Relaxed structures: I-43d Bi4Si3O12(100) on C2/c BiVO4(010)

1 cell of Bi4Si3O12(100) on 4 of BiVO4(010), with [001] along [001]; the film is strained by +0.0% and −0.2% in the plane and +0.3% along its normal. The learned potential PET-MAD placed the film on the substrate, for up to three pairs of terminations. DFT then relaxed up to 6 Å on each side of the interface, with the rest of the substrate held and the rest of the film rigid, and the same atoms of each slab alone.

The interface (64 Bi, 224 O, 24 Si and 32 V atoms), relaxed in r2SCAN+rVV10:
344
Lattice="10.2208 0 0 0.0033 10.2354 0 0 0 57.6" pbc="T T F"
O 2.017 1.145 6.542
O 7.127 1.145 6.542
O 0.517 3.979 6.547
O 5.628 3.979 6.547
O 2.018 6.263 6.542
O 7.129 6.263 6.542
O 0.519 9.097 6.547
O 5.629 9.097 6.547
V 1.276 0.001 7.484
V 6.386 0.001 7.484
Bi 3.841 2.563 7.518
Bi 8.951 2.563 7.518
V 1.277 5.119 7.484
V 6.388 5.119 7.484
Bi 3.843 7.68 7.518
Bi 8.953 7.68 7.518
O 5.075 0.831 8.39
O 10.186 0.831 8.39
O 2.606 4.291 8.37
O 7.717 4.291 8.37
O 5.077 5.949 8.39
O 10.188 5.949 8.39
O 2.608 9.409 8.37
O 7.718 9.409 8.37
O 2.585 1.801 9.329
O 7.695 1.801 9.329
O 5.09 3.321 9.322
O 10.201 3.321 9.322
O 2.587 6.919 9.329
O 7.697 6.919 9.329
O 5.092 8.439 9.322
O 10.202 8.439 9.322
Bi 3.835 -0.001 10.227
Bi 8.945 -0.001 10.227
V 1.279 2.558 10.225
V 6.389 2.558 10.225
Bi 3.837 5.117 10.227
Bi 8.947 5.117 10.227
V 1.281 7.675 10.225
V 6.391 7.675 10.225
O 0.594 1.327 11.171
O 5.704 1.327 11.171
O 1.96 3.794 11.165
O 7.07 3.794 11.165
O 0.595 6.445 11.171
O 5.705 6.445 11.171
O 1.961 8.912 11.165
O 7.072 8.912 11.165
O 3.12 1.288 12.273
O 8.231 1.288 12.273
O 4.547 3.829 12.273
O 9.657 3.829 12.273
O 3.122 6.406 12.273
O 8.232 6.406 12.273
O 4.548 8.947 12.273
O 9.659 8.947 12.273
Bi 1.278 0 13.19
Bi 6.388 0 13.19
V 3.834 2.559 13.195
V 8.944 2.559 13.195
Bi 1.279 5.118 13.19
Bi 6.39 5.118 13.19
V 3.835 7.677 13.195
V 8.946 7.677 13.195
O 0 1.835 14.111
O 5.111 1.835 14.111
O 2.557 3.282 14.111
O 7.667 3.282 14.111
O 0.002 6.953 14.111
O 5.112 6.953 14.111
O 2.558 8.4 14.111
O 7.669 8.4 14.111
O 2.556 0.724 15.149
O 7.666 0.724 15.149
O 0.001 4.394 15.149
O 5.112 4.394 15.149
O 2.557 5.841 15.149
O 7.668 5.841 15.149
O 0.003 9.512 15.149
O 5.113 9.512 15.149
V 3.833 0 16.065
V 8.943 0 16.065
Bi 1.278 2.559 16.07
Bi 6.389 2.559 16.07
V 3.834 5.118 16.065
V 8.945 5.118 16.065
Bi 1.28 7.677 16.07
Bi 6.391 7.677 16.07
O 4.546 1.271 16.987
O 9.656 1.271 16.987
O 3.121 3.847 16.987
O 8.232 3.847 16.987
O 4.548 6.388 16.987
O 9.658 6.388 16.987
O 3.123 8.965 16.987
O 8.233 8.965 16.987
O 1.991 1.271 18.055
O 7.101 1.271 18.055
O 0.566 3.847 18.055
O 5.676 3.847 18.055
O 1.992 6.388 18.055
O 7.103 6.388 18.055
O 0.568 8.965 18.055
O 5.678 8.965 18.055
V 1.278 0 18.977
V 6.388 0 18.977
Bi 3.834 2.559 18.972
Bi 8.944 2.559 18.972
V 1.279 5.118 18.977
V 6.39 5.118 18.977
Bi 3.835 7.677 18.972
Bi 8.946 7.677 18.972
O 0.001 0.724 19.893
O 5.111 0.724 19.893
O 2.556 4.394 19.893
O 7.667 4.394 19.893
O 0.002 5.841 19.893
O 5.113 5.841 19.893
O 2.558 9.512 19.893
O 7.668 9.512 19.893
O 2.555 1.835 20.931
O 7.666 1.835 20.931
O 0.001 3.282 20.931
O 5.112 3.282 20.931
O 2.557 6.953 20.931
O 7.668 6.953 20.931
O 0.003 8.4 20.931
O 5.113 8.4 20.931
V 1.278 2.559 21.847
V 6.389 2.559 21.847
V 1.28 7.676 21.847
V 6.391 7.676 21.847
Bi 3.833 0 21.852
Bi 8.943 0 21.852
Bi 3.834 5.118 21.852
Bi 8.945 5.118 21.852
O 0.565 1.288 22.769
O 5.676 1.288 22.769
O 1.992 3.83 22.769
O 7.102 3.83 22.769
O 0.567 6.406 22.769
O 5.677 6.406 22.769
O 1.993 8.947 22.769
O 7.104 8.947 22.769
O 8.288 1.278 23.816
O 4.511 3.695 23.793
O 9.644 3.809 23.84
O 8.263 6.397 23.813
O 9.624 8.96 23.848
O 3.048 1.255 23.882
O 3.187 6.464 23.876
O 4.61 8.953 23.876
Bi 1.306 0.021 24.685
V 8.894 7.689 24.743
V 8.901 2.548 24.758
V 3.753 2.565 24.807
Bi 6.404 5.013 24.762
Bi 1.152 5.212 24.788
V 3.883 7.689 24.821
Bi 6.327 10.191 24.825
O 7.522 3.138 25.558
O 2.343 3.281 25.634
O 7.554 8.383 25.635
O 4.906 1.743 25.742
O 10.157 7.039 25.689
O 2.577 8.454 25.664
O 10.123 1.728 25.768
O 5.14 6.928 25.763
O 4.859 4.286 26.33
O 10.031 4.369 26.506
O 7.617 5.763 26.642
O 5.035 9.456 26.604
O 2.541 5.984 26.718
O 2.369 0.724 26.791
O 7.367 0.75 27.222
Bi 1.108 2.675 27.369
V 3.894 5.09 27.475
O 9.483 9.199 27.486
V 3.767 10.167 27.54
Bi 6.522 7.413 27.552
V 8.851 4.986 27.781
Bi 1.535 7.662 27.752
Bi 6.143 2.379 27.903
O 8.104 3.634 28.244
V 8.563 0.024 28.321
O 3.244 3.825 28.394
O 5.006 5.961 28.428
O 3.157 8.887 28.486
O 4.478 1.013 28.622
O 9.599 1.236 28.924
O 0.184 4.758 28.906
O 8.331 6.339 28.962
O 2.146 6.487 29.412
O 7.614 9.355 29.517
O 6.709 2.088 30.05
Si 1.108 5.445 30.048
Bi 3.95 3.84 30.875
O 8.469 4.051 30.934
O 1.832 4.255 30.898
Bi 0.106 2.164 30.979
Bi 8.296 6.194 31.133
O 0.169 6.27 31.125
Si 7.364 2.906 31.278
O 4.202 5.785 31.447
O 0.453 0.126 31.478
Bi 6.886 9.687 31.502
O 5.929 7.787 31.672
O 8.663 8.627 32.03
O 8.374 1.828 32.08
O 6.149 3.521 32.152
Si 4.869 6.83 32.471
Si 9.982 9.428 32.593
O 3.46 3.214 32.884
O 0.831 2.47 33.036
O 3.655 7.67 33.179
O 0.917 8.453 33.194
Bi 1.364 6.323 33.35
Bi 3.078 9.726 33.402
O 5.604 5.998 33.688
Si 2.182 2.895 33.837
O 9.508 6.047 33.829
O 5.177 10.038 33.833
O 9.421 0.021 33.897
Bi 5.645 3.854 34.244
Bi 9.041 2.073 34.407
O 6.943 1.619 34.524
O 7.72 4.253 34.512
O 2.641 1.613 34.738
O 1.813 4.201 34.734
Si 6.044 0.381 35.076
Si 8.616 5.501 35.066
O 1.578 6.861 35.481
O 2.876 9.247 35.457
O 7.733 6.724 35.695
O 6.938 9.39 35.697
Bi 5.61 7.224 35.92
Bi 9.064 8.89 35.92
O 5.175 1.014 36.306
O 9.492 4.864 36.306
O 9.254 0.779 36.437
O 5.414 5.103 36.44
Si 2.226 8.057 36.372
Bi 3.054 1.212 36.825
Bi 1.393 4.667 36.824
O 0.894 2.54 37.047
O 3.556 3.339 37.048
O 3.424 7.412 37.27
O 1.029 8.705 37.268
Si 9.882 1.661 37.656
Si 4.785 4.22 37.657
O 6.104 7.492 38.035
O 8.567 8.622 38.033
O 8.684 2.57 38.276
O 5.986 3.313 38.277
Bi 6.508 1.211 38.493
Bi 8.161 4.673 38.496
O 0.243 0.758 38.881
O 4.203 5.121 38.885
Si 7.336 8.058 38.94
O 4.4 0.962 38.994
O 0.048 4.918 38.995
Bi 3.955 7.229 39.387
Bi 0.497 8.886 39.385
O 1.853 6.705 39.601
O 2.599 9.411 39.597
O 7.902 6.826 39.844
O 6.773 9.291 39.845
Si 3.501 0.375 40.221
Si 0.947 5.504 40.222
O 6.685 1.742 40.612
O 7.979 4.138 40.61
O 2.622 1.606 40.83
O 1.826 4.273 40.832
Bi 0.498 2.106 41.055
Bi 3.952 3.772 41.055
O 0.066 6.132 41.441
O 4.383 9.982 41.441
Si 7.335 2.939 41.507
O 4.145 5.897 41.572
O 0.305 10.221 41.575
Bi 8.166 6.33 41.96
Bi 6.505 9.784 41.959
O 6.006 7.658 42.182
O 8.668 8.457 42.183
O 8.532 2.295 42.405
O 6.137 3.587 42.403
Si 4.774 6.779 42.791
Si 9.898 9.338 42.791
O 0.992 2.374 43.17
O 3.455 3.505 43.168
O 3.575 7.688 43.411
O 0.877 8.43 43.411
Bi 1.399 6.329 43.628
Bi 3.052 9.791 43.631
O 9.312 0.003 44.02
O 5.355 5.876 44.016
Si 2.224 2.941 44.075
O 9.512 6.079 44.129
O 5.16 10.035 44.13
Bi 9.064 2.111 44.522
Bi 5.606 3.769 44.52
O 6.962 1.588 44.735
O 7.708 4.293 44.732
O 2.79 1.708 44.979
O 1.661 4.174 44.98
Si 8.608 5.513 45.348
Si 6.101 0.349 45.351
O 1.52 6.862 45.705
O 2.874 9.274 45.753
O 6.989 9.338 45.861
O 7.689 6.689 45.973
Bi 5.582 7.363 46.128
Bi 9.189 8.842 46.292
O 5.233 0.895 46.644
O 9.491 4.925 46.589
Si 2.237 8.031 46.628
O 9.155 0.799 46.752
Bi 1.432 4.663 47.028
Bi 3.058 1.244 47.087
O 3.716 3.38 47.086
O 5.659 5.264 47.126
O 0.863 2.569 47.222
O 3.439 7.196 47.334
O 1.003 8.647 47.507
Si 9.798 1.783 47.911
Si 4.665 4.269 48.099
O 5.881 8.21 48.147
O 8.645 8.142 48.215
O 8.628 2.775 48.442
Bi 7.63 4.841 48.397
Bi 6.462 1.042 48.765
O 5.943 3.447 48.778
O 3.002 9.224 49.025
O 0.18 0.901 49.114
O 3.758 5.052 49.126
Si 7.29 8.162 49.092
Bi 4.324 7.314 49.531
O 4.489 1.089 49.565
O 7.03 6.698 49.778
Bi 0.904 9.345 49.764
O 7.251 9.571 49.886
Si 3.657 10.115 50.328
O 2.248 0.335 50.977
O 4.571 9.003 51.026

The strained slab of I-43d Bi4Si3O12(100) alone (32 Bi, 96 O and 24 Si atoms), relaxed in r2SCAN+rVV10:
152
Lattice="10.2208 0 0 0.0033 10.2354 0 0 0 35.84" pbc="T T F"
O 10.004 5.441 7.012
O 1.448 3.327 7.83
O 7.768 3.595 7.995
Si 0.901 4.86 8.056
O 2.273 5.649 8.364
Bi 8.406 5.577 8.409
O 6.758 1.091 8.564
Bi 3.821 4.151 8.59
Bi 0.075 1.89 8.723
O 4.915 5.834 9.011
Si 7.168 2.559 9.117
O 0.926 0.04 9.358
O 10.153 4.885 9.429
O 8.991 8.66 9.469
O 6.122 7.96 9.654
O 5.97 3.306 9.917
O 8.485 2.288 10.099
Bi 7.147 9.731 10.079
Si 5.074 6.872 10.233
Si 10.185 9.363 10.305
O 0.927 2.413 10.644
O 3.289 3.714 10.633
O 3.709 7.585 10.8
O 1.026 8.397 11.069
Bi 3.091 9.62 11.149
Bi 1.331 6.216 11.211
O 9.427 0.014 11.502
O 5.631 6 11.527
Si 2.162 2.958 11.559
O 5.19 10.066 11.677
O 9.525 6.243 11.759
Bi 5.666 3.864 11.986
Bi 9.113 2.154 12.178
O 7.771 4.269 12.252
O 7.008 1.604 12.357
O 2.784 1.746 12.452
O 1.538 4.136 12.515
Si 6.054 0.41 12.918
Si 8.623 5.528 12.876
O 1.631 6.806 13.314
O 2.853 9.241 13.25
O 7.718 6.724 13.504
O 6.923 9.39 13.506
Bi 5.595 7.223 13.729
Bi 9.049 8.89 13.73
O 5.16 1.014 14.116
O 9.477 4.864 14.115
O 9.239 0.779 14.246
O 5.399 5.103 14.249
Si 2.211 8.056 14.181
Bi 3.038 1.212 14.635
Bi 1.377 4.667 14.633
O 0.879 2.539 14.856
O 3.541 3.339 14.857
O 3.408 7.412 15.079
O 1.013 8.704 15.077
Si 9.867 1.661 15.465
Si 4.77 4.22 15.466
O 6.089 7.491 15.845
O 8.552 8.622 15.842
O 8.668 2.57 16.085
O 5.971 3.312 16.086
Bi 6.492 1.211 16.303
Bi 8.146 4.673 16.306
O 0.227 0.758 16.69
O 4.188 5.12 16.694
Si 7.321 8.058 16.75
O 4.385 0.961 16.803
O 0.033 4.917 16.805
Bi 3.94 7.228 17.197
Bi 0.482 8.886 17.194
O 1.837 6.705 17.41
O 2.584 9.41 17.407
O 7.887 6.825 17.653
O 6.758 9.291 17.654
Si 3.486 0.375 18.03
Si 0.932 5.504 18.032
O 6.669 1.741 18.421
O 7.964 4.137 18.419
O 2.606 1.606 18.639
O 1.811 4.272 18.641
Bi 0.483 2.106 18.864
Bi 3.937 3.772 18.864
O 4.368 9.982 19.25
Si 7.32 2.939 19.316
O 0.051 6.132 19.25
O 4.13 5.896 19.381
O 0.29 10.221 19.384
Bi 8.15 6.329 19.769
Bi 6.489 9.784 19.768
O 5.991 7.657 19.991
O 8.653 8.456 19.992
O 8.517 2.294 20.214
O 6.122 3.587 20.212
Si 4.758 6.779 20.6
Si 9.882 9.338 20.601
O 0.977 2.374 20.979
O 3.44 3.504 20.977
O 3.559 7.687 21.22
O 0.862 8.43 21.22
Bi 1.384 6.329 21.437
Bi 3.037 9.79 21.44
O 9.297 0.003 21.829
O 5.34 5.875 21.825
Si 2.208 2.94 21.884
O 9.497 6.079 21.938
O 5.145 10.035 21.939
Bi 9.049 2.111 22.331
Bi 5.59 3.768 22.329
O 6.946 1.587 22.544
O 7.692 4.293 22.541
O 2.775 1.708 22.788
O 1.646 4.173 22.789
Si 6.086 0.348 23.16
Si 8.593 5.513 23.157
O 1.505 6.861 23.514
O 2.858 9.274 23.562
O 6.974 9.338 23.67
O 7.674 6.689 23.782
Bi 5.567 7.363 23.937
Bi 9.173 8.842 24.101
O 9.476 4.925 24.398
Si 2.222 8.03 24.437
O 5.218 0.895 24.453
O 9.14 0.799 24.561
Bi 1.417 4.663 24.837
Bi 3.042 1.244 24.896
O 3.701 3.379 24.895
O 5.644 5.264 24.935
O 0.848 2.569 25.031
O 3.424 7.195 25.143
O 0.988 8.647 25.316
Si 9.783 1.783 25.72
Si 4.649 4.269 25.908
O 8.63 8.142 26.024
O 5.866 8.21 25.956
Bi 7.614 4.841 26.206
O 8.613 2.775 26.251
Bi 6.447 1.042 26.575
O 5.928 3.447 26.587
O 2.987 9.224 26.834
O 0.165 0.901 26.923
O 3.743 5.052 26.935
Si 7.274 8.161 26.901
Bi 4.309 7.314 27.34
O 4.474 1.088 27.374
O 7.015 6.697 27.587
Bi 0.889 9.344 27.574
O 7.235 9.571 27.695
Si 3.642 10.115 28.137
O 2.232 0.334 28.786
O 4.556 9.003 28.835

The interface (64 Bi, 224 O, 24 Si and 32 V atoms), relaxed in r2SCAN+rVV10:
344
Lattice="10.2208 0 0 0.0033 10.2354 0 0 0 57.6" pbc="T T F"
O 2.406 1.825 6.571
O 7.517 1.825 6.571
O 0.123 3.327 6.6
O 5.234 3.327 6.6
O 2.408 6.943 6.571
O 7.518 6.943 6.571
O 0.125 8.445 6.6
O 5.235 8.445 6.6
V 1.275 2.559 7.526
V 6.385 2.559 7.526
V 1.276 7.677 7.526
V 6.387 7.677 7.526
Bi 3.843 5.098 7.557
Bi 8.953 5.098 7.557
Bi 3.845 10.215 7.557
Bi 8.955 10.215 7.557
O 0.452 1.229 8.412
O 5.562 1.229 8.412
O 2.111 3.873 8.423
O 7.221 3.873 8.423
O 0.453 6.346 8.412
O 5.564 6.346 8.412
O 2.112 8.99 8.423
O 7.223 8.99 8.423
O 3.075 1.259 9.368
O 8.185 1.259 9.368
O 4.592 3.86 9.369
O 9.703 3.86 9.369
O 3.077 6.377 9.368
O 8.187 6.377 9.368
O 4.594 8.977 9.369
O 9.704 8.977 9.369
Bi 1.28 0.001 10.272
Bi 6.391 0.001 10.272
V 3.83 2.558 10.268
V 8.941 2.558 10.268
Bi 1.282 5.119 10.272
Bi 6.392 5.119 10.272
V 3.832 7.675 10.268
V 8.942 7.675 10.268
O 5.068 1.871 11.208
O 10.179 1.871 11.208
O 2.597 3.245 11.213
O 7.707 3.245 11.213
O 5.07 6.989 11.208
O 10.18 6.989 11.208
O 2.599 8.363 11.213
O 7.709 8.363 11.213
O 2.556 0.724 12.3
O 7.666 0.724 12.3
O 0.001 4.394 12.3
O 5.112 4.394 12.3
O 2.557 5.841 12.3
O 7.668 5.841 12.3
O 0.003 9.512 12.3
O 5.113 9.512 12.3
V 3.833 0 13.216
V 8.943 0 13.216
Bi 1.278 2.559 13.221
Bi 6.389 2.559 13.221
V 3.834 5.118 13.216
V 8.945 5.118 13.216
Bi 1.28 7.677 13.221
Bi 6.391 7.677 13.221
O 4.546 1.271 14.138
O 9.656 1.271 14.138
O 3.121 3.847 14.138
O 8.232 3.847 14.138
O 4.548 6.388 14.138
O 9.658 6.388 14.138
O 3.123 8.965 14.138
O 8.233 8.965 14.138
O 1.991 1.271 15.206
O 7.101 1.271 15.206
O 0.566 3.847 15.206
O 5.676 3.847 15.206
O 1.992 6.388 15.206
O 7.103 6.388 15.206
O 0.568 8.965 15.206
O 5.678 8.965 15.206
V 1.278 0 16.127
V 6.388 0 16.127
Bi 3.834 2.559 16.122
Bi 8.944 2.559 16.122
V 1.279 5.118 16.127
V 6.39 5.118 16.127
Bi 3.835 7.677 16.122
Bi 8.946 7.677 16.122
O 0.001 0.724 17.044
O 5.111 0.724 17.044
O 2.556 4.394 17.044
O 7.667 4.394 17.044
O 0.002 5.841 17.044
O 5.113 5.841 17.044
O 2.558 9.512 17.044
O 7.668 9.512 17.044
O 2.555 1.835 18.082
O 7.666 1.835 18.082
O 0.001 3.282 18.082
O 5.112 3.282 18.082
O 2.557 6.953 18.082
O 7.668 6.953 18.082
O 0.003 8.4 18.082
O 5.113 8.4 18.082
Bi 3.833 0 19.003
Bi 8.943 0 19.003
V 1.278 2.559 18.998
V 6.389 2.559 18.998
Bi 3.834 5.118 19.003
Bi 8.945 5.118 19.003
V 1.28 7.676 18.998
V 6.391 7.676 18.998
O 0.565 1.288 19.92
O 5.676 1.288 19.92
O 1.992 3.83 19.92
O 7.102 3.83 19.92
O 0.567 6.406 19.92
O 5.677 6.406 19.92
O 1.993 8.947 19.92
O 7.104 8.947 19.92
O 3.12 1.288 20.988
O 8.231 1.288 20.988
O 4.547 3.829 20.988
O 9.657 3.829 20.988
O 3.122 6.406 20.988
O 8.232 6.406 20.988
O 4.548 8.947 20.988
O 9.659 8.947 20.988
Bi 1.278 0 21.905
Bi 6.388 0 21.905
V 3.834 2.559 21.91
V 8.944 2.559 21.91
Bi 1.279 5.118 21.905
Bi 6.39 5.118 21.905
V 3.835 7.677 21.91
V 8.946 7.677 21.91
O 0 1.835 22.826
O 5.111 1.835 22.826
O 2.557 3.282 22.826
O 7.667 3.282 22.826
O 0.002 6.953 22.826
O 5.112 6.953 22.826
O 2.558 8.4 22.826
O 7.669 8.4 22.826
O 7.671 0.732 23.846
O 2.609 5.83 23.821
O 10.145 9.532 23.808
O 2.544 0.674 23.943
O 5.141 4.39 23.881
O 10.21 4.413 23.879
O 7.651 5.823 23.915
O 5.145 9.507 23.912
Bi 6.438 7.656 24.716
V 3.872 0.008 24.817
V 8.919 0.028 24.778
Bi 1.299 2.582 24.762
V 3.842 5.134 24.769
V 8.965 5.135 24.823
Bi 1.162 7.74 24.827
Bi 6.362 2.594 24.88
O 9.644 1.341 25.641
O 3.112 3.878 25.642
O 8.127 8.998 25.648
O 4.56 1.267 25.703
O 4.568 6.423 25.718
O 9.606 6.478 25.668
O 8.272 3.877 25.797
O 3.253 8.967 25.839
O 0.588 4.071 26.626
O 1.973 6.567 26.623
O 0.456 9.046 26.553
O 5.695 3.85 26.694
O 2 1.299 26.967
O 7.055 1.302 26.961
O 7.199 6.325 26.986
O 5.835 8.971 27.32
Bi 3.772 7.653 27.495
Bi 9.21 2.687 27.628
V 1.129 5.394 27.67
V 1.23 10.072 27.707
V 6.505 4.875 27.776
Bi 8.544 7.783 27.792
Bi 3.529 2.566 27.866
V 6.22 0.269 28.015
O 10.196 6.467 28.419
O 4.786 0.947 28.616
O 7.654 3.958 28.648
O 2.524 5.152 28.603
O 2.31 9.041 28.58
O 0.004 0.385 28.661
O 5.317 5.381 28.847
O 0.238 3.948 29.069
O 7.287 0.024 29.394
O 2.406 2.429 29.684
O 7.701 7.227 29.857
Si 1.287 3.462 30.182
Bi 3.952 5.448 30.732
Bi 0.489 7.197 30.968
O 1.926 4.677 31.111
O 4.688 3.579 31.163
O 8.95 5.237 31.25
Si 7.836 6.441 31.248
O 0.356 2.699 31.326
O 0.744 9.248 31.456
Bi 7.088 9.884 31.464
O 6.224 1.539 31.785
Bi 8.598 3.197 31.798
O 8.886 0.68 31.984
O 6.439 6.051 31.977
O 8.776 7.53 32.142
Si 5.126 2.586 32.358
Si 0.027 10.168 32.557
O 1.246 6.943 32.932
O 3.842 1.79 33.023
O 3.748 5.888 32.962
O 1.173 0.894 33.224
Bi 1.715 3.018 33.309
Bi 3.315 9.906 33.36
O 5.816 3.457 33.576
O 9.684 3.304 33.776
Si 2.495 6.431 33.836
O 5.418 9.57 33.804
O 9.705 9.369 33.889
Bi 5.888 5.615 34.065
Bi 9.325 7.316 34.35
O 7.989 5.12 34.395
O 7.232 7.794 34.496
O 1.915 5.207 34.727
O 2.99 7.737 34.687
Si 6.299 9.008 35.049
Si 8.834 3.911 35.061
O 3.129 0.165 35.413
O 1.807 2.542 35.475
O 7.175 0.005 35.668
O 7.972 2.671 35.666
Bi 9.302 0.505 35.891
Bi 5.849 2.171 35.891
Si 2.464 1.338 36.343
O 9.732 4.531 36.277
O 5.418 8.381 36.277
O 5.654 4.292 36.411
O 9.497 8.616 36.408
Bi 1.633 4.728 36.795
Bi 3.296 8.183 36.796
O 3.797 6.056 37.019
O 1.136 6.855 37.018
O 1.266 0.69 37.239
O 3.662 1.983 37.241
Si 5.026 5.175 37.628
Si 10.124 7.734 37.627
O 8.805 0.773 38.004
O 6.342 1.903 38.006
O 6.227 6.082 38.248
O 8.925 6.825 38.247
Bi 8.401 4.722 38.467
Bi 6.75 8.184 38.464
Si 7.574 1.337 38.911
O 4.443 4.274 38.856
O 0.485 8.637 38.852
O 0.288 4.477 38.966
O 4.643 8.433 38.965
Bi 0.734 0.509 39.356
Bi 4.194 2.166 39.358
O 2.091 2.689 39.572
O 2.839 10.22 39.568
O 7.01 0.104 39.816
O 8.141 2.57 39.815
Si 1.187 3.891 40.193
Si 3.744 9.02 40.192
O 8.22 5.257 40.581
O 6.926 7.654 40.583
O 2.067 5.122 40.803
O 2.863 7.789 40.801
Bi 4.193 5.623 41.026
Bi 0.74 7.289 41.026
O 0.305 3.263 41.412
O 4.623 9.649 41.412
O 4.385 3.498 41.543
Si 7.576 6.456 41.478
O 0.545 9.409 41.545
Bi 8.405 3.066 41.931
Bi 6.745 9.846 41.929
O 8.906 0.939 42.153
O 6.245 1.738 42.153
O 6.378 5.808 42.373
O 8.774 7.1 42.376
Si 10.134 0.057 42.762
Si 5.012 2.616 42.761
O 3.696 5.89 43.139
O 1.233 7.021 43.141
O 1.115 0.965 43.382
O 3.813 1.707 43.382
Bi 1.638 3.066 43.599
Bi 3.292 9.84 43.602
O 5.594 3.519 43.987
Si 2.465 6.454 44.046
O 9.555 9.392 43.99
O 9.752 3.316 44.1
O 5.4 9.595 44.101
Bi 5.846 5.626 44.491
Bi 9.306 7.284 44.493
O 7.948 5.102 44.703
O 7.204 7.807 44.706
O 3.032 7.687 44.95
O 1.901 5.221 44.951
Si 8.848 3.882 45.319
Si 6.344 9.046 45.322
O 3.111 0.121 45.724
O 1.759 2.534 45.675
O 7.226 0.057 45.832
O 7.928 2.706 45.944
Bi 5.821 2.032 46.099
Bi 9.426 0.553 46.263
Si 2.475 1.364 46.599
O 9.731 4.47 46.56
O 5.476 8.5 46.614
O 9.398 8.596 46.723
Bi 1.672 4.732 46.999
O 5.899 4.131 47.097
O 3.957 6.015 47.057
Bi 3.3 8.151 47.057
O 1.105 6.826 47.193
O 3.678 2.199 47.305
O 1.24 0.748 47.478
Si 10.04 7.612 47.882
O 6.119 1.185 48.118
Si 4.905 5.126 48.069
O 8.883 1.253 48.186
Bi 7.869 4.554 48.368
O 8.869 6.62 48.413
O 6.184 5.948 48.749
Bi 6.705 8.353 48.736
O 3.24 0.171 48.996
Si 7.527 1.233 49.062
O 3.998 4.343 49.097
O 0.423 8.494 49.085
Bi 4.562 2.08 49.502
O 4.732 8.306 49.536
Bi 1.141 0.05 49.735
O 7.269 2.697 49.749
O 7.491 10.059 49.857
Si 3.897 9.515 50.299
O 2.49 9.06 50.948
O 4.808 0.392 50.997
